Relaxed structures: Pt(001) on BaWO4(001) (scheelite structure)

The metal film is strained to fit the substrate, and the learned potential PET-MAD placed it. DFT then relaxed the substrate's upper half and the film's two nearest planes, with the rest of the film rigid.

The strained film alone (36 Pt atoms), relaxed in r2SCAN+rVV10:
36
Lattice="5.6148 5.6148 0 -5.6148 5.6148 0 0 0 30.9209" pbc="T T F"
Pt 0.547 3.112 19.036
Pt -1.933 4.311 19.007
Pt 2.743 4.666 19.147
Pt 0.301 5.852 19.069
Pt 4.968 6.249 19.09
Pt -3.494 6.521 19.075
Pt 2.491 7.441 19.059
Pt 0.944 9.693 19.122
Pt -1.252 8.068 19.197
Pt -1.152 2.492 21.159
Pt -1.265 6.203 21.241
Pt 0.699 7.985 21.223
Pt -3.058 8.163 21.241
Pt -1.086 9.947 21.232
Pt -3.078 4.295 21.35
Pt 0.688 4.398 21.343
Pt -4.884 6.242 21.355
Pt 2.641 6.201 21.368
Pt 0.721 2.477 23.375
Pt -1.151 4.349 23.375
Pt 2.592 4.349 23.375
Pt -3.022 6.22 23.375
Pt 0.721 6.22 23.375
Pt 4.464 6.22 23.375
Pt -1.151 8.092 23.375
Pt 2.592 8.092 23.375
Pt 0.721 9.963 23.375
Pt -1.151 2.477 25.338
Pt -3.022 4.349 25.338
Pt 0.721 4.349 25.338
Pt -4.894 6.22 25.338
Pt -1.151 6.22 25.338
Pt 2.592 6.22 25.338
Pt -3.022 8.092 25.338
Pt 0.721 8.092 25.338
Pt -1.151 9.963 25.338

The substrate's slab alone (8 Ba, 32 O and 8 W atoms), relaxed in r2SCAN+rVV10:
48
Lattice="5.6148 5.6148 0 -5.6148 5.6148 0 0 0 30.9209" pbc="T T F"
O -0.798 1.609 5.5
O 0.796 4.017 5.501
O -0.798 7.224 5.5
O 0.796 9.631 5.501
Ba -2.804 5.615 6.404
Ba 2.811 5.615 6.404
W 0.002 2.81 6.517
W 0.002 8.425 6.517
O 1.304 1.982 7.453
O -1.294 3.636 7.463
O 1.304 7.596 7.453
O -1.294 9.251 7.463
O -4.32 4.875 8.536
O 1.295 4.875 8.536
O -1.289 6.356 8.534
O 4.326 6.356 8.534
Ba -2.807 2.807 9.549
W -5.613 5.614 9.524
W 0.001 5.614 9.524
Ba -2.807 8.421 9.549
O 0.719 1.291 10.527
O -0.719 4.324 10.527
O 0.719 6.906 10.527
O -0.719 9.938 10.527
O -3.524 4.349 11.711
O 2.091 4.349 11.711
O -2.091 6.884 11.713
O 3.524 6.884 11.713
Ba 0.001 2.808 12.667
W -2.806 5.615 12.736
W 2.808 5.615 12.736
Ba 0.001 8.423 12.667
O -1.507 4.859 13.71
O 4.108 4.859 13.71
O -4.102 6.375 13.712
O 1.513 6.375 13.712
O 1.518 3.65 14.749
O 1.518 9.265 14.749
O -1.509 1.973 14.759
O -1.509 7.588 14.759
W -2.806 2.813 15.693
W 2.809 2.813 15.693
Ba 0.003 0.003 15.827
Ba 0.003 5.617 15.827
O -2.006 4.01 16.714
O 3.609 4.01 16.714
O -3.612 7.237 16.715
O 2.003 7.237 16.715

The strained film alone (36 Pt atoms), relaxed in r2SCAN+rVV10:
36
Lattice="5.6148 5.6148 0 -5.6148 5.6148 0 0 0 30.9209" pbc="T T F"
Pt -0.533 2.731 18.673
Pt -2.405 4.603 18.673
Pt 1.338 4.602 18.673
Pt -4.276 6.474 18.673
Pt -0.533 6.474 18.673
Pt 3.21 6.474 18.673
Pt -2.405 8.346 18.673
Pt 1.338 8.346 18.673
Pt -0.533 10.217 18.673
Pt -0.536 0.858 20.73
Pt -2.407 2.73 20.73
Pt 1.336 2.73 20.73
Pt -4.279 4.601 20.73
Pt -0.536 4.601 20.73
Pt 3.208 4.601 20.73
Pt -2.407 6.473 20.73
Pt 1.336 6.473 20.73
Pt -0.536 8.344 20.73
Pt -0.539 2.728 22.809
Pt -2.41 4.6 22.809
Pt 1.333 4.6 22.809
Pt -4.282 6.471 22.809
Pt -0.539 6.471 22.809
Pt 3.204 6.471 22.809
Pt -2.41 8.343 22.809
Pt 1.333 8.343 22.809
Pt -0.539 10.215 22.809
Pt -0.539 0.857 24.772
Pt -2.41 2.728 24.772
Pt 1.333 2.728 24.772
Pt -4.282 4.6 24.772
Pt -0.539 4.6 24.772
Pt 3.204 4.6 24.772
Pt -2.41 6.472 24.772
Pt 1.333 6.472 24.772
Pt -0.539 8.343 24.772
